Relaxed structures from a DFT study of an O vacancy in amorphous In-Zn oxide (In:Zn = 1:1)

They can include metastable forms and reference structures, such as a clean host or a free molecule. Learned potentials proposed many of the starting structures, and made any amorphous part.

A periodic cell (In36O89Zn36, charge +2), relaxed in HSE06:
161
Lattice="12.7836 0 0 0 12.7836 0 0 0 12.7836" pbc="T T T"
Zn 5.051 5.077 0.008
O 2.057 3.752 0.215
O 8.196 5.251 0.197
O 5.419 7.004 0.315
In 10.347 5.536 0.378
Zn 8.644 0.818 0.512
Zn 0.908 2.253 0.492
In 7.595 7.22 0.475
O 9.718 7.662 0.527
In 4.401 12.274 0.54
O 10.725 1.019 0.607
Zn 5.86 2.455 0.595
Zn 5.38 9.162 0.626
O 12.18 6.341 0.849
Zn 1.531 10.365 0.753
O 7.848 2.58 1.009
O 2.523 6.631 1.016
In 11.648 8.344 1.237
O 10.812 10.395 1.21
Zn 10.736 2.819 1.354
In 8.682 10.412 1.411
In 1.077 5.131 1.453
O 7.174 9.014 1.515
In 11.894 12.373 1.621
O 12.539 3.436 1.707
O 5.4 4.098 1.718
O 2.812 11.422 1.816
O 0.753 0.89 1.997
O 8.645 12.399 1.952
In 7.702 4.355 2.116
O 4.186 8.7 2.05
O 0.656 9.214 2.121
O 4.001 1.32 2.159
O 9.943 4.412 2.209
O 5.64 11.633 2.189
Zn 5.051 6.796 2.317
O 7.058 6.451 2.715
In 2.308 7.908 2.694
In 2.429 0.283 3.142
In 4.005 3.238 3.058
O 2.08 3.886 3.166
In 4.264 10.436 3.231
O 0.916 6.42 3.307
Zn 7.093 8.428 3.43
In 5.721 0.481 3.462
In 0.291 2.538 3.526
O 11.133 8.259 3.531
O 11.585 11.681 3.613
Zn 12.34 9.845 3.655
O 8.701 10.128 3.711
In 9.39 12.187 3.796
O 11.01 1.949 3.882
O 3.948 6.63 3.946
O 8.133 3.963 4.121
O 5.491 2.384 4.246
In 10.199 3.848 4.319
In 11.902 6.549 4.42
O 2.848 9.226 4.378
O 4.017 12.269 4.412
O 5.686 9.421 4.463
O 7.37 12.623 4.62
O 1.425 1.245 4.723
Zn 7.917 5.963 4.667
Zn 9.656 8.708 4.742
O 12.463 4.283 4.824
In 1.688 5.239 4.871
Zn 7.079 10.666 4.912
O 10.049 5.847 5.127
O 7.909 7.859 5.175
Zn 6.852 3.174 5.35
Zn 4.363 8.199 5.268
Zn 4.647 5.536 5.379
O 0.009 9.963 5.614
Zn 10.942 1.326 5.741
O 3.271 4.262 5.654
O 6.463 5.118 5.74
Zn 1.98 10.281 5.655
Zn 11.755 11.581 5.745
O 9.907 12.428 5.744
O 0.435 6.677 6.034
Zn 4.146 12.684 6.316
O 10.363 3.045 6.458
O 2.336 11.854 6.65
In 7.943 12.776 6.721
Zn 12.115 3.928 6.821
O 10.048 8.448 6.804
O 7.593 10.64 6.781
O 12.2 0.305 6.928
In 1.422 0.996 6.86
O 7.482 2.212 6.93
O 4.785 7.145 6.932
Zn 0.485 8.422 6.851
Zn 10.049 6.355 7.051
In 7.899 8.63 7.207
O 5.857 12.725 7.209
O 3.516 1.531 7.396
O 2.311 9.035 7.419
O 0.908 3.001 7.491
In 2.978 3.683 7.66
In 6.276 5.711 7.688
Zn 5.694 1.894 7.788
O 8.259 6.59 7.912
O 5.121 3.936 8.03
O 2.345 5.699 7.996
In 9.181 2.653 8.145
O 11.383 5.308 8.098
O 9.298 0.569 8.283
Zn 2.359 10.843 8.286
In 3.287 7.489 8.446
Zn 6.019 11.123 8.412
Zn 10.755 8.88 8.508
Zn 11.323 0.462 8.645
O 12.508 8.156 8.697
In 0.483 6.066 8.815
O 6.719 9.183 8.898
O 1.394 0.664 9.132
O 4.108 11.427 9.085
O 11.193 2.336 9.429
In 3.503 0.843 9.578
Zn 0.601 2.517 9.555
O 5.422 1.681 9.735
O 8.779 3.969 9.683
O 6.32 5.855 9.743
O 2.957 3.044 9.784
Zn 8.321 5.99 9.865
O 1.366 10.688 9.942
O 7.252 11.841 9.871
O 9.874 9.512 10.032
In 4.981 3.881 10.117
In 10.977 4.371 10.123
Zn 9.029 12.704 10.121
O 0.326 4.461 10.196
O 1.722 7.132 10.241
Zn 6.016 7.743 10.163
O 4.167 8.295 10.213
O 11.033 12.435 10.465
In 0.679 8.857 10.58
In 7.831 9.978 10.6
O 10.055 6.139 10.817
Zn 6.523 0.58 10.909
In 3.603 10.406 10.853
In 0.975 12.515 11.03
Zn 2.103 4.219 11.179
O 3.806 5.308 11.288
O 7.632 8.005 11.288
Zn 10.069 7.978 11.322
O 8.443 1.303 11.372
Zn 11.135 1.567 11.473
O 0.325 1.654 11.517
O 3.069 12.509 11.505
In 8.243 3.399 11.754
O 6.136 3.693 11.791
O 11.85 8.866 11.845
In 10.927 10.781 11.804
In 3.142 7.227 11.903
O 10.42 3.592 12.097
O 2.29 9.235 12.111
O 8.842 10.958 12.148
O 5.157 10.549 12.186
O 5.803 0.755 12.643
O 0.101 11.514 12.667

A periodic cell (In36O89Zn36, charge +2), relaxed in r2SCAN:
161
Lattice="12.7836 0 0 0 12.7836 0 0 0 12.7836" pbc="T T T"
O 5.411 6.994 0.133
O 1.406 3.945 0.228
O 8.291 5.239 0.225
Zn 8.541 0.409 0.264
Zn 6.075 2.478 0.517
In 10.474 5.514 0.505
In 7.63 7.263 0.47
In 4.128 12.557 0.493
Zn 1.432 2.094 0.59
O 9.773 7.638 0.627
O 10.572 0.837 0.663
Zn 1.558 10.265 0.721
Zn 5.615 9.753 0.773
O 2.546 6.74 1.047
O 7.996 2.606 1.085
O 10.77 10.46 1.163
In 11.626 8.45 1.299
Zn 10.05 2.527 1.38
O 3.306 1.462 1.554
O 5.43 4.043 1.58
O 7.227 9.042 1.618
In 8.711 10.454 1.574
In 11.959 12.346 1.579
O 12.107 6.299 1.684
In 1.25 5.276 1.779
O 4.192 8.927 1.826
O 2.705 11.459 1.79
O 5.514 11.58 1.861
O 0.589 1.083 2.054
Zn 5.083 7.067 2.073
O 8.278 12.544 2.093
O 10.12 4.232 2.215
In 7.705 4.46 2.177
O 0.687 9.248 2.186
O 7.047 6.513 2.509
In 3.946 3.112 2.751
In 2.399 7.994 2.79
O 1.978 3.631 2.959
In 2.361 0.258 3.124
In 6.269 0.34 3.054
In 4.276 10.504 3.238
O 11.131 8.418 3.526
O 11.567 11.747 3.519
Zn 7.171 8.215 3.551
O 5.565 2.197 3.699
In 0.279 2.443 3.708
O 1.229 6.451 3.694
O 4.134 6.906 3.734
Zn 12.349 9.977 3.753
O 8.797 10.237 3.761
In 9.527 12.338 3.816
O 10.967 1.8 3.934
In 11.851 6.503 3.935
O 8.175 3.954 4.143
O 4.168 12.429 4.174
In 10.257 3.786 4.388
O 12.406 4.313 4.409
O 2.958 9.31 4.423
O 5.789 9.435 4.372
O 7.441 12.624 4.649
O 1.405 1.061 4.758
Zn 9.764 8.858 4.841
Zn 4.317 5.458 4.888
Zn 7.175 10.656 4.905
Zn 6.65 3.132 5.04
O 10.103 5.856 5.011
Zn 8.078 5.787 5.221
O 6.102 5.041 5.333
O 8.057 7.839 5.34
Zn 4.499 8.226 5.266
O 3.045 4.265 5.526
In 1.239 5.275 5.553
O 0 10.011 5.671
Zn 1.922 10.229 5.684
Zn 11.003 1.178 5.839
O 9.839 12.403 5.854
O 12.513 6.737 6.086
Zn 4.196 12.688 6.106
O 10.418 2.968 6.436
Zn 11.288 11.129 6.38
O 2.47 11.792 6.626
O 7.231 2.219 6.662
In 7.899 0.086 6.753
O 10.245 9.47 6.767
O 7.477 10.735 6.802
In 1.364 0.823 6.882
Zn 10.551 6.245 6.889
O 4.678 7.161 6.884
Zn 0.243 8.441 6.877
O 0.931 2.962 7.004
O 12.137 0.102 7.077
O 8.154 5.046 7.172
O 5.779 12.735 7.199
O 3.493 1.497 7.306
In 8.145 8.84 7.305
In 6.042 5.564 7.362
O 2.151 8.95 7.396
Zn 11.966 3.4 7.556
In 2.88 3.604 7.573
Zn 5.567 1.889 7.672
O 2.055 5.713 7.683
In 8.793 3.087 7.786
O 4.957 3.887 7.993
O 9.372 7.305 8.188
O 9.209 0.993 8.258
O 11.412 5.144 8.258
Zn 2.357 10.731 8.261
Zn 6.068 11.089 8.334
In 3.222 7.453 8.402
Zn 11.227 0.633 8.701
Zn 10.634 8.78 8.667
O 12.439 8.117 8.793
In 0.399 6.092 8.947
O 6.827 9.235 8.932
O 4.132 11.327 9.014
O 1.457 0.639 9.128
Zn 8.421 5.856 9.072
O 11.667 2.413 9.336
In 3.554 0.687 9.414
O 6.453 5.921 9.382
O 5.374 1.671 9.686
O 8.95 4.046 9.717
O 2.855 3.04 9.764
O 1.233 10.64 9.823
O 7.3 11.939 9.778
Zn 0.85 2.46 9.894
Zn 8.993 0.141 10.006
In 4.902 3.8 10.086
Zn 6.214 7.705 10.065
O 4.297 8.202 10.132
O 0.439 4.455 10.249
O 1.849 7.105 10.203
In 11.07 4.294 10.285
O 9.86 9.605 10.25
O 10.956 12.598 10.545
In 0.704 8.814 10.619
In 7.667 10.112 10.802
In 3.867 10.284 10.802
Zn 6.474 0.582 10.867
In 1.004 12.375 10.97
Zn 2.063 4.422 11.292
O 3.823 5.224 11.338
O 10.727 6.099 11.261
Zn 9.97 7.872 11.331
O 7.787 8.024 11.309
O 8.302 1.355 11.361
O 3.147 12.356 11.42
O 0.528 1.509 11.693
Zn 11.323 1.517 11.708
In 8.333 3.459 11.713
O 6.221 3.696 11.675
O 5.675 10.386 11.793
In 10.854 10.778 11.771
In 3.372 7.278 11.941
O 11.923 8.846 11.954
O 2.426 9.27 12.038
O 10.496 3.353 12.157
O 8.733 11.209 12.323
O 5.817 0.753 12.671
Zn 5.263 5.091 12.706
O 0.134 11.464 12.658

A periodic cell (In36O89Zn36, charge +2), relaxed in HSE06:
161
Lattice="12.7836 0 0 0 12.7836 0 0 0 12.7836" pbc="T T T"
O 5.405 6.994 0.132
O 8.291 5.246 0.213
Zn 8.581 0.403 0.266
O 1.374 3.95 0.253
Zn 6.119 2.491 0.496
In 10.475 5.532 0.502
In 7.628 7.261 0.464
In 4.107 12.564 0.507
Zn 1.393 2.096 0.596
O 9.779 7.636 0.634
O 10.585 0.853 0.658
Zn 1.553 10.274 0.718
Zn 5.616 9.752 0.784
O 2.535 6.753 1.037
O 8.015 2.63 1.08
O 10.768 10.457 1.155
Zn 10.061 2.56 1.348
In 11.632 8.454 1.296
In 8.721 10.437 1.546
O 3.288 1.453 1.556
O 5.444 4.05 1.556
O 7.241 9.042 1.595
In 11.95 12.373 1.588
O 12.114 6.305 1.681
In 1.263 5.293 1.782
O 4.191 8.928 1.838
O 2.696 11.468 1.804
O 5.488 11.584 1.864
O 0.59 1.09 2.082
Zn 5.088 7.061 2.078
O 8.283 12.514 2.094
O 10.125 4.262 2.204
In 7.735 4.475 2.167
O 0.687 9.246 2.179
O 7.058 6.52 2.497
In 3.975 3.099 2.686
In 2.405 8.002 2.78
O 2.032 3.658 2.954
In 2.361 0.264 3.131
In 6.265 0.317 3.05
In 4.264 10.502 3.239
Zn 7.203 8.231 3.54
O 11.136 8.416 3.523
O 11.524 11.74 3.499
O 5.581 2.182 3.65
In 0.344 2.49 3.733
O 1.229 6.479 3.682
O 4.12 6.886 3.728
Zn 12.349 9.977 3.747
O 8.762 10.179 3.748
In 9.481 12.237 3.821
O 11.061 1.881 3.933
In 11.858 6.51 3.917
O 8.196 3.97 4.131
O 4.154 12.414 4.178
In 10.285 3.805 4.381
O 12.45 4.352 4.434
O 2.954 9.311 4.417
O 5.779 9.419 4.358
O 7.415 12.585 4.641
O 1.432 1.077 4.767
Zn 9.772 8.835 4.85
Zn 4.31 5.456 4.915
Zn 7.145 10.627 4.932
Zn 6.665 3.128 5.011
O 10.125 5.857 5.003
Zn 8.089 5.776 5.242
Zn 4.494 8.21 5.248
O 6.087 5.014 5.351
O 8.062 7.835 5.354
O 2.999 4.303 5.568
In 1.249 5.364 5.557
O 0.007 10.031 5.662
Zn 1.934 10.222 5.7
Zn 11.013 1.185 5.786
O 9.828 12.43 5.825
O 12.515 6.781 6.065
Zn 4.183 12.686 6.112
O 10.414 2.968 6.433
Zn 11.291 11.149 6.381
In 7.887 0.088 6.734
O 7.214 2.21 6.654
O 2.459 11.791 6.652
O 10.255 9.487 6.772
O 7.504 10.737 6.809
In 1.356 0.809 6.892
Zn 10.596 6.257 6.879
O 4.65 7.131 6.873
Zn 0.234 8.469 6.892
O 12.123 0.116 7.07
O 0.93 2.9 7.101
O 8.137 5.022 7.163
O 5.779 12.72 7.203
O 3.499 1.496 7.312
In 8.166 8.844 7.307
In 6.025 5.54 7.371
O 2.149 8.952 7.41
Zn 11.955 3.394 7.562
In 2.862 3.601 7.58
Zn 5.557 1.883 7.681
O 2.031 5.733 7.7
In 8.786 3.077 7.763
O 4.931 3.893 8.037
O 9.181 0.988 8.247
O 9.392 7.309 8.161
O 11.437 5.148 8.255
Zn 2.329 10.725 8.29
Zn 6.087 11.092 8.35
In 3.215 7.452 8.396
Zn 11.2 0.639 8.693
Zn 10.641 8.781 8.676
O 12.445 8.11 8.806
O 6.862 9.248 8.93
Zn 8.434 5.848 9.031
In 0.402 6.095 8.975
O 4.12 11.296 9.029
O 1.48 0.603 9.141
O 6.493 5.977 9.335
In 3.555 0.63 9.383
O 11.656 2.407 9.358
O 5.332 1.638 9.699
O 8.964 4.036 9.694
O 2.818 3.054 9.763
O 1.176 10.643 9.835
O 7.288 11.933 9.809
Zn 0.846 2.445 9.87
Zn 8.968 0.156 10.008
In 4.836 3.737 10.114
Zn 6.222 7.726 10.053
O 4.288 8.189 10.12
O 1.846 7.113 10.217
In 11.067 4.298 10.281
O 0.419 4.463 10.261
O 9.875 9.597 10.267
O 10.924 12.59 10.537
In 0.709 8.813 10.629
In 7.681 10.111 10.809
In 3.893 10.264 10.818
Zn 6.455 0.577 10.895
In 1.029 12.368 10.991
Zn 2.034 4.42 11.314
O 3.809 5.207 11.349
O 10.721 6.092 11.267
Zn 9.968 7.871 11.348
O 7.79 8.038 11.323
O 8.278 1.364 11.374
O 3.157 12.319 11.436
O 6.228 3.698 11.635
O 0.532 1.496 11.686
Zn 11.324 1.511 11.678
In 8.339 3.469 11.689
O 5.691 10.35 11.792
In 10.865 10.782 11.769
In 3.372 7.269 11.934
O 11.944 8.862 11.966
O 2.439 9.271 12.031
O 10.485 3.353 12.139
O 8.748 11.207 12.318
O 5.781 0.766 12.691
Zn 5.287 5.095 12.677
O 0.126 11.489 12.674

A periodic cell (In36O89Zn36), relaxed in r2SCAN:
161
Lattice="12.7836 0 0 0 12.7836 0 0 0 12.7836" pbc="T T T"
O 8.203 5.278 0.196
O 5.341 6.988 0.202
Zn 8.735 0.769 0.45
O 2.173 3.854 0.392
In 10.319 5.613 0.413
Zn 6.065 2.474 0.451
In 7.541 7.282 0.456
O 10.754 1.015 0.65
O 9.696 7.719 0.554
In 4.083 12.592 0.583
Zn 1.272 2.165 0.737
Zn 5.535 9.731 0.794
Zn 1.583 10.27 0.776
O 2.284 6.8 0.913
O 7.984 2.578 0.982
O 10.753 10.478 1.148
Zn 10.881 2.862 1.331
In 11.589 8.482 1.288
O 5.597 4.074 1.472
In 1.034 5.213 1.506
O 11.985 6.366 1.506
In 8.67 10.49 1.505
O 7.195 9.062 1.586
In 11.958 12.306 1.567
O 3.365 1.453 1.732
O 12.722 3.41 1.92
O 4.163 8.855 1.872
O 2.724 11.434 1.867
O 5.505 11.539 1.906
In 7.73 4.384 2.124
O 8.357 12.552 2.076
O 0.678 0.849 2.164
Zn 5.113 7.021 2.173
O 0.659 9.231 2.211
O 10.009 4.36 2.252
O 7.064 6.531 2.564
In 4.026 3.232 2.662
In 2.342 7.887 2.746
In 6.352 0.329 2.977
In 2.419 0.286 3.26
In 4.226 10.447 3.278
O 1.125 6.207 3.469
Zn 7.215 8.283 3.522
O 11.099 8.411 3.516
O 11.532 11.713 3.521
O 5.718 2.164 3.568
In 0.087 2.329 3.713
O 8.733 10.185 3.728
O 4.024 6.792 3.762
Zn 12.35 9.959 3.785
In 9.525 12.301 3.845
O 10.82 1.742 3.995
In 11.809 6.503 3.957
O 8.113 3.975 4.136
O 4.128 12.329 4.28
In 10.17 3.769 4.372
O 2.898 9.188 4.431
O 5.751 9.371 4.387
Zn 4.291 5.053 4.534
O 7.447 12.581 4.641
O 1.404 1.215 4.854
O 12.466 4.11 4.917
Zn 9.743 8.856 4.853
Zn 7.106 10.644 4.899
Zn 6.613 3.094 5.015
O 10.125 5.821 5.038
Zn 7.965 5.794 5.054
O 6.019 5.019 5.337
O 8.049 7.808 5.343
Zn 4.485 8.067 5.254
In 1.363 5.488 5.509
O 2.912 4.204 5.567
O 12.779 10.056 5.697
Zn 1.952 10.185 5.708
Zn 10.903 1.17 5.935
O 12.722 6.907 5.893
O 9.815 12.348 5.893
Zn 4.162 12.664 6.179
Zn 11.273 11.112 6.421
O 10.346 2.966 6.452
O 2.413 11.791 6.645
O 7.213 2.207 6.655
In 7.875 0.066 6.761
O 10.205 9.436 6.762
O 7.438 10.715 6.791
Zn 12.088 3.733 6.912
Zn 0.225 8.493 6.92
In 1.338 0.826 6.961
O 8.214 5.046 7.043
Zn 10.024 6.005 7.033
O 4.781 7.258 6.997
O 12.102 0.114 7.122
O 5.773 12.727 7.215
O 3.487 1.5 7.345
In 6.118 5.601 7.347
In 8.075 8.823 7.31
O 2.142 8.993 7.446
O 0.865 2.853 7.588
In 2.877 3.619 7.597
Zn 5.551 1.887 7.671
O 2.081 5.75 7.718
In 8.735 3.096 7.812
O 4.978 3.917 7.944
O 11.452 5.139 8.149
O 9.181 0.984 8.269
O 9.211 7.307 8.296
Zn 2.32 10.784 8.312
In 3.232 7.488 8.417
Zn 6.032 11.099 8.358
Zn 10.592 8.706 8.632
Zn 11.195 0.7 8.716
O 12.412 8.102 8.797
O 6.764 9.262 8.935
In 0.415 6.088 8.969
O 4.107 11.367 9.046
O 1.484 0.606 9.193
O 6.502 5.907 9.397
In 3.565 0.747 9.501
O 5.42 1.681 9.682
O 11.549 2.295 9.733
Zn 0.79 2.503 9.719
O 8.918 4.008 9.71
Zn 8.486 6.02 9.657
O 2.907 3.046 9.788
O 7.287 11.94 9.781
O 1.187 10.681 9.857
Zn 9.012 0.081 10.033
In 4.987 3.857 10.024
Zn 6.135 7.708 10.007
In 11.052 4.296 10.187
O 1.826 7.156 10.202
O 4.263 8.241 10.153
O 9.821 9.62 10.179
O 0.425 4.517 10.377
O 10.967 12.507 10.518
In 0.694 8.854 10.627
In 7.627 10.098 10.798
In 3.857 10.32 10.836
Zn 6.522 0.589 10.904
O 10.224 6.114 10.959
In 1.019 12.422 11.045
O 3.877 5.293 11.221
Zn 2.183 4.247 11.301
O 7.711 7.97 11.255
Zn 9.929 7.985 11.312
O 8.382 1.327 11.379
O 3.155 12.361 11.478
Zn 11.385 1.511 11.593
O 6.269 3.698 11.604
In 8.376 3.431 11.739
In 10.832 10.764 11.734
O 0.598 1.569 11.766
O 5.67 10.346 11.813
In 3.33 7.275 11.932
O 11.867 8.807 11.915
O 2.417 9.303 12.054
O 10.546 3.619 12.215
O 8.743 11.143 12.273
O 5.746 0.751 12.649
Zn 5.262 5.088 12.639
O 0.138 11.412 12.66

A periodic cell (In36O89Zn36), relaxed in HSE06:
161
Lattice="12.7836 0 0 0 12.7836 0 0 0 12.7836" pbc="T T T"
O 8.196 5.287 0.192
O 5.335 6.99 0.2
Zn 6.092 2.49 0.445
O 2.126 3.881 0.37
In 10.309 5.622 0.4
Zn 8.772 0.793 0.45
In 7.532 7.287 0.457
O 10.773 1.031 0.647
O 9.695 7.72 0.553
In 4.063 12.613 0.607
Zn 1.27 2.18 0.743
Zn 5.543 9.756 0.821
Zn 1.585 10.269 0.771
O 2.301 6.808 0.918
O 8.005 2.59 0.98
O 10.771 10.464 1.135
Zn 10.903 2.889 1.328
In 11.602 8.47 1.267
O 11.993 6.369 1.44
O 5.616 4.078 1.469
In 1.028 5.235 1.492
In 8.706 10.453 1.472
O 7.209 9.072 1.572
In 11.955 12.319 1.56
O 3.334 1.466 1.737
O 12.735 3.431 1.941
O 4.158 8.871 1.884
O 2.715 11.448 1.858
O 5.479 11.557 1.936
In 7.74 4.398 2.113
O 8.403 12.516 2.057
O 0.661 0.857 2.175
O 10.01 4.382 2.245
Zn 5.103 7.026 2.172
O 0.662 9.216 2.198
O 7.059 6.548 2.552
In 4.072 3.202 2.685
In 2.348 7.886 2.748
In 6.453 0.321 2.897
In 2.393 0.293 3.257
In 4.204 10.451 3.289
O 5.781 2.114 3.522
O 1.109 6.213 3.458
Zn 7.226 8.294 3.517
O 11.107 8.395 3.512
O 11.513 11.699 3.493
In 0.107 2.364 3.722
O 8.722 10.141 3.716
O 4.011 6.789 3.764
Zn 12.355 9.948 3.771
In 9.509 12.197 3.849
O 10.859 1.804 3.987
In 11.829 6.517 3.985
O 8.121 3.998 4.122
O 4.006 12.276 4.32
In 10.173 3.788 4.361
O 2.882 9.188 4.432
O 5.738 9.364 4.38
Zn 4.295 5.036 4.521
O 7.445 12.546 4.611
O 1.389 1.224 4.857
O 12.491 4.131 4.937
Zn 9.749 8.829 4.86
Zn 7.082 10.624 4.912
Zn 6.63 3.085 4.989
O 10.147 5.821 5.037
Zn 7.955 5.788 5.081
Zn 4.475 8.058 5.253
O 6.017 4.999 5.361
O 8.05 7.809 5.358
In 1.374 5.49 5.502
O 2.918 4.237 5.613
O 0.001 10.061 5.685
Zn 1.962 10.202 5.722
Zn 10.9 1.179 5.89
O 12.76 6.916 5.886
O 9.812 12.362 5.87
Zn 4.133 12.659 6.196
O 10.342 2.971 6.446
Zn 11.284 11.127 6.421
In 7.865 0.069 6.729
O 7.202 2.199 6.651
O 2.378 11.799 6.692
O 10.213 9.452 6.761
O 7.457 10.722 6.792
Zn 12.087 3.733 6.917
Zn 0.247 8.5 6.92
In 1.324 0.833 6.961
Zn 10.027 5.992 7.035
O 4.761 7.239 7.003
O 12.088 0.137 7.114
O 8.211 5.038 7.057
O 5.771 12.719 7.205
In 8.094 8.837 7.314
O 3.483 1.503 7.357
In 6.094 5.582 7.359
O 2.152 8.996 7.463
O 0.868 2.844 7.593
In 2.868 3.622 7.613
Zn 5.547 1.877 7.688
O 2.073 5.756 7.745
In 8.734 3.086 7.794
O 4.969 3.91 7.989
O 11.459 5.14 8.155
O 9.158 0.975 8.253
O 9.225 7.319 8.273
Zn 2.295 10.779 8.345
In 3.227 7.485 8.422
Zn 6.045 11.111 8.372
Zn 10.607 8.706 8.63
Zn 11.172 0.706 8.713
O 12.425 8.096 8.795
O 6.789 9.275 8.932
In 0.413 6.092 8.974
O 4.095 11.351 9.068
O 1.489 0.593 9.206
O 6.531 5.946 9.365
In 3.553 0.712 9.48
Zn 8.498 5.994 9.603
O 5.381 1.65 9.706
O 11.55 2.296 9.737
Zn 0.788 2.493 9.722
O 8.928 3.981 9.695
O 2.882 3.053 9.789
O 7.267 11.939 9.815
O 1.136 10.686 9.872
Zn 8.985 0.096 10.031
Zn 6.145 7.724 9.999
In 4.938 3.806 10.054
O 4.26 8.235 10.149
In 11.048 4.293 10.188
O 1.823 7.158 10.216
O 9.831 9.61 10.178
O 0.403 4.532 10.372
O 10.933 12.503 10.512
In 0.701 8.849 10.63
In 7.63 10.1 10.806
Zn 6.501 0.583 10.945
O 10.204 6.107 10.941
In 3.883 10.31 10.855
In 1.05 12.415 11.065
O 3.882 5.289 11.221
Zn 2.161 4.279 11.291
O 7.699 8.001 11.278
Zn 9.902 7.977 11.311
O 8.36 1.339 11.384
O 3.17 12.348 11.495
Zn 11.401 1.484 11.581
O 6.274 3.694 11.582
In 8.38 3.439 11.73
In 10.843 10.756 11.716
O 0.606 1.55 11.77
O 5.678 10.338 11.825
In 3.335 7.272 11.932
O 11.88 8.818 11.909
O 2.428 9.305 12.041
O 10.533 3.64 12.212
O 8.767 11.121 12.263
Zn 5.277 5.091 12.634
O 5.749 0.747 12.709
O 0.132 11.427 12.664

A periodic cell (In36O89Zn36), relaxed in r2SCAN:
161
Lattice="12.7836 0 0 0 12.7836 0 0 0 12.7836" pbc="T T T"
O 8.201 5.269 0.179
O 5.367 6.973 0.185
O 2.273 3.701 0.414
In 10.359 5.583 0.366
Zn 8.7 0.758 0.455
Zn 6.049 2.449 0.478
In 7.555 7.272 0.461
O 10.748 1.008 0.591
Zn 1.012 2.23 0.573
O 9.703 7.694 0.566
In 4.128 12.504 0.557
Zn 1.53 10.29 0.747
Zn 5.564 9.724 0.795
O 7.94 2.593 1.014
O 12.181 6.344 0.987
O 2.484 6.64 1.008
O 10.809 10.406 1.163
Zn 10.734 2.828 1.328
In 11.641 8.375 1.269
O 5.49 4.059 1.538
In 8.725 10.44 1.485
In 1.077 5.133 1.559
O 7.205 9.055 1.593
In 11.924 12.333 1.571
O 12.569 3.413 1.688
O 4.178 8.833 1.851
O 2.708 11.407 1.861
O 0.743 0.887 2.041
O 3.798 1.224 2.041
O 5.518 11.59 1.975
O 8.536 12.465 1.99
In 7.739 4.426 2.13
O 9.974 4.407 2.236
Zn 5.07 6.962 2.154
O 0.664 9.222 2.182
In 3.888 3.248 2.56
O 7.042 6.516 2.55
In 2.335 7.893 2.723
In 4.22 10.42 3.235
In 2.337 0.219 3.254
In 5.739 0.473 3.308
O 2.073 3.808 3.271
O 0.979 6.375 3.421
Zn 7.183 8.267 3.517
O 11.548 11.723 3.532
In 0.249 2.498 3.554
O 11.145 8.326 3.572
Zn 12.326 9.949 3.737
O 8.731 10.184 3.738
O 4.02 6.784 3.774
In 9.463 12.301 3.783
O 10.954 1.859 3.882
O 5.346 2.402 3.928
O 8.109 4.025 4.16
In 10.198 3.811 4.34
In 11.932 6.596 4.44
O 2.886 9.22 4.413
O 5.745 9.388 4.376
O 4.066 12.275 4.356
O 7.312 12.653 4.542
O 1.334 1.181 4.811
Zn 9.726 8.857 4.824
Zn 7.091 10.695 4.83
O 12.5 4.199 4.862
Zn 6.595 3.224 5.109
In 1.694 5.157 5.076
Zn 7.994 5.825 5.098
Zn 4.202 5.493 5.228
O 10.149 5.823 5.176
O 8.037 7.817 5.331
Zn 4.454 8.176 5.252
O 6.019 5.104 5.423
O 12.767 9.954 5.684
Zn 1.922 10.194 5.697
Zn 11.006 1.18 5.752
O 9.791 12.419 5.798
O 0.33 6.655 6.161
Zn 4.114 12.652 6.263
O 10.397 2.947 6.403
Zn 11.256 11.109 6.351
O 2.374 11.789 6.649
In 7.857 0.1 6.681
O 7.231 2.228 6.665
O 10.184 9.46 6.74
O 7.42 10.752 6.738
Zn 12.118 3.826 6.831
In 1.311 0.838 6.923
O 4.725 7.143 6.899
Zn 0.37 8.416 6.931
O 12.082 0.094 7.04
O 8.226 5.006 7.064
Zn 9.976 5.979 7.156
O 5.763 12.751 7.202
O 3.464 1.552 7.312
In 8.08 8.875 7.291
O 0.876 2.883 7.517
In 6.203 5.603 7.454
O 2.246 8.989 7.452
Zn 5.557 1.906 7.666
In 2.869 3.629 7.686
In 8.809 3.053 7.806
O 4.991 3.924 7.961
O 2.332 5.628 8.017
O 9.156 0.939 8.245
O 11.454 5.128 8.167
O 9.163 7.339 8.307
Zn 2.346 10.778 8.311
Zn 6.034 11.13 8.352
In 3.282 7.455 8.457
Zn 11.156 0.688 8.624
Zn 10.611 8.701 8.606
O 12.428 8.076 8.769
In 0.48 6.045 8.885
O 6.74 9.275 8.908
O 1.46 0.595 9.141
O 4.11 11.399 9.063
In 3.538 0.766 9.541
O 6.512 5.932 9.473
O 11.479 2.295 9.635
O 5.418 1.682 9.654
Zn 0.725 2.486 9.684
O 8.894 3.997 9.694
Zn 8.492 6.049 9.735
O 2.912 2.97 9.828
O 7.283 11.934 9.774
O 1.249 10.646 9.875
Zn 9.012 0.066 10.023
In 4.962 3.824 10.056
Zn 6.137 7.744 10.054
O 9.824 9.612 10.145
In 11.045 4.301 10.17
O 1.809 7.145 10.239
O 4.265 8.247 10.179
O 0.435 4.472 10.345
O 10.969 12.488 10.464
In 0.674 8.819 10.612
In 7.631 10.101 10.782
In 3.803 10.322 10.844
Zn 6.515 0.583 10.87
O 10.178 6.121 10.915
In 0.962 12.414 10.993
O 3.852 5.263 11.234
Zn 2.166 4.207 11.325
O 7.708 7.999 11.269
Zn 9.962 8 11.319
O 8.37 1.314 11.387
Zn 11.282 1.514 11.514
O 3.093 12.364 11.492
O 0.505 1.579 11.626
O 6.236 3.691 11.647
In 8.342 3.429 11.72
In 10.84 10.76 11.73
O 5.625 10.404 11.834
In 3.305 7.25 11.948
O 11.852 8.831 11.883
O 2.399 9.27 12.085
O 10.484 3.577 12.158
O 8.766 11.095 12.246
O 5.641 0.803 12.537
O 0.115 11.45 12.646
Zn 5.234 5.08 12.657
